Relaxed surfaces of AgAsNa2 (Pnma)

Miller indices refer to the conventional cell with roughly a = 11.5 Å, b = 5.6 Å, c = 5.7 Å. A slab's termination, or an adsorbate's site, needn't be the most stable one. Unless it was free, the lattice is the bulk crystal's, which may come from another functional.

A (100) slab (4 Ag, 4 As and 8 Na atoms), relaxed in r2SCAN+rVV10:
16
Lattice="5.5612 0 0 0 5.708 0 0 0 25.7539" pbc="T T F"
Na 4.171 1.397 7.609
As 4.171 4.299 8.386
Na 1.39 3.165 9.059
Ag 2.787 5.689 10.04
Ag 5.555 5.689 10.04
Na 4.171 2.98 10.989
As 1.39 1.316 11.665
Na 1.39 3.982 12.632
Na 4.171 1.128 13.122
As 4.171 4.17 14.089
Na 1.39 0.126 14.765
Ag 0.006 2.835 15.714
Ag 2.775 2.835 15.714
Na 4.171 0.311 16.695
As 1.39 1.445 17.368
Na 1.39 4.25 18.145

A (101) slab (12 Ag, 12 As and 24 Na atoms), relaxed in r2SCAN+rVV10:
48
Lattice="5.5612 0 0 0 12.7315 0 0 0 29.7304" pbc="T T F"
Na 4.171 9.392 7.65
Na 1.39 6.908 7.834
Na 4.171 3.174 7.92
As 4.171 6.064 7.996
As 1.39 9.451 9.298
Na 1.39 2.061 9.472
Ag 0.005 11.563 9.568
Ag 2.776 11.563 9.568
Ag 2.789 5.098 9.904
Ag 5.552 5.098 9.904
As 4.171 0.931 9.96
Na 4.171 8.199 10.199
As 1.39 4.112 11.774
Na 1.39 7.129 11.838
Na 1.39 0.95 12.053
Na 4.171 2.823 12.161
Na 1.39 9.951 12.381
Na 4.171 11.801 12.378
Na 4.171 5.601 12.973
As 4.171 8.634 12.98
As 1.39 11.967 14.418
Na 1.39 4.501 14.588
Ag 0 1.311 14.865
Ag 2.781 1.311 14.865
Ag 0 7.677 14.865
Ag 2.781 7.677 14.865
Na 4.171 10.853 15.142
As 4.171 3.387 15.312
As 1.39 6.72 16.75
Na 1.39 9.753 16.758
Na 4.171 5.403 17.349
Na 1.39 3.554 17.352
Na 1.39 12.532 17.57
Na 4.171 1.673 17.677
Na 4.171 8.225 17.892
As 4.171 11.242 17.957
Na 1.39 7.156 19.532
As 1.39 1.692 19.77
Ag 0.009 10.256 19.827
Ag 2.772 10.256 19.827
Ag 2.786 3.792 20.162
Ag 5.556 3.792 20.162
Na 4.171 0.562 20.258
As 4.171 5.903 20.432
As 1.39 9.291 21.734
Na 1.39 12.18 21.81
Na 4.171 8.446 21.897
Na 1.39 5.963 22.08

A (010) slab (8 Ag, 8 As and 16 Na atoms), relaxed in r2SCAN+rVV10:
32
Lattice="5.708 0 0 0 11.3802 0 0 0 25.9424" pbc="T T F"
Na 1.395 4.697 6.553
As 4.315 3.906 7.053
Na 2.729 1.545 7.549
Ag 5.614 2.197 8.298
Ag 3.309 5.336 8.842
Na 0.502 4.525 9.819
As 1.341 1.266 10.128
As 1.922 7.003 10.18
Na 4.847 7.741 10.207
Na 2.5 9.921 10.159
Na 3.878 2.499 10.568
Ag 5.624 11.018 11.315
Ag 2.958 5.336 11.74
As 4.49 9.297 12.713
Na 1.042 2.677 12.921
Na 2.874 0.402 12.955
Na 5.688 6.092 12.988
Na 1.812 8.367 13.021
As 4.071 3.607 13.229
Ag 5.604 11.026 14.203
Ag 2.938 5.328 14.628
Na 4.684 8.189 15.374
Na 3.715 2.051 15.736
As 0.932 1.313 15.763
Na 0.354 4.231 15.784
As 1.513 6.957 15.814
Na 2.352 10.215 16.123
Ag 5.253 11.026 17.1
Ag 2.948 7.887 17.644
Na 0.125 7.235 18.394
As 4.247 9.596 18.89
Na 1.459 10.387 19.389

A (210) slab (24 Ag, 24 As and 48 Na atoms), relaxed in r2SCAN+rVV10 with the first 36 atoms held:
96
Lattice="11.4159 0 0 0 15.9128 0 0 0 26.7515" pbc="T T F"
Ag 2.854 4.069 11.387
Ag 8.562 4.069 11.387
Ag 0 12.026 11.387
Ag 5.708 12.026 11.387
Na 0.171 2.43 11.729
Na 5.879 2.43 11.729
Na 2.683 10.386 11.729
Na 8.391 10.386 11.729
Na 1.76 7.235 12.537
Na 7.468 7.235 12.537
Na 1.094 15.192 12.537
Na 6.801 15.192 12.537
As 4.457 7.891 13.178
As 10.165 7.891 13.178
As 4.105 15.848 13.178
As 9.813 15.848 13.178
Ag 2.854 2.126 13.376
Ag 8.562 2.126 13.376
Ag 0 10.082 13.376
Ag 5.708 10.082 13.376
As 1.603 4.317 13.573
As 7.311 4.317 13.573
As 1.251 12.273 13.573
As 6.959 12.273 13.573
Na 4.614 4.973 14.214
Na 10.322 4.973 14.214
Na 3.947 12.929 14.214
Na 9.655 12.929 14.214
Na 5.537 1.822 15.022
Na 11.245 1.822 15.022
Na 3.025 9.778 15.022
Na 8.733 9.778 15.022
Ag 2.854 0.182 15.364
Ag 8.562 0.182 15.364
Ag 0 8.139 15.364
Ag 5.708 8.139 15.364
Na 11.265 6.187 7.845
Na 3.005 14.143 7.845
Na 5.599 6.437 8
Na 8.671 14.393 8
Na 7.084 2.741 8.513
Na 1.873 2.95 8.497
Na 7.185 10.697 8.513
Na 0.98 10.906 8.497
Ag 10.917 1.425 8.648
Ag 3.353 9.382 8.648
As 9.984 3.726 9.223
Ag 8.567 5.823 9.189
As 4.286 11.682 9.223
Ag 5.703 13.779 9.189
As 4.392 3.899 9.304
Ag 2.912 5.97 9.298
As 9.877 11.855 9.304
Ag 11.358 13.926 9.298
As 1.379 0.019 9.451
As 1.475 7.975 9.451
As 6.788 0.017 9.561
As 7.482 7.973 9.561
Na 4.021 0.908 10.073
Na 10.249 8.864 10.073
Na 9.088 1.012 10.642
Na 5.181 8.969 10.642
Na 5.632 5.718 11.107
Na 11.257 5.7 11.074
Na 3.013 13.657 11.074
Na 8.638 13.674 11.107
Na 2.682 6.458 15.609
Na 0.172 14.415 15.609
Na 8.526 6.541 15.717
Na 5.744 14.497 15.717
Na 7.986 3.248 16.098
Na 6.284 11.205 16.098
Na 1.674 3.375 16.736
Na 1.18 11.331 16.736
As 10.26 4.231 17.203
As 4.01 12.188 17.203
As 4.426 4.183 17.302
As 9.844 12.139 17.302
As 1.279 0.425 17.432
As 1.575 8.382 17.432
As 7.158 0.409 17.538
Ag 0.136 6.287 17.452
As 7.112 8.366 17.538
Ag 2.718 14.244 17.452
Ag 5.625 6.322 17.568
Ag 8.645 14.278 17.568
Ag 6.245 2.703 18.127
Ag 8.025 10.659 18.127
Na 9.984 1.533 18.219
Na 4.286 9.489 18.219
Na 3.848 1.222 18.282
Na 10.422 9.179 18.282
Na 8.361 5.682 18.785
Na 5.909 13.639 18.785
Na 2.765 6.022 18.885
Na 0.089 13.978 18.885
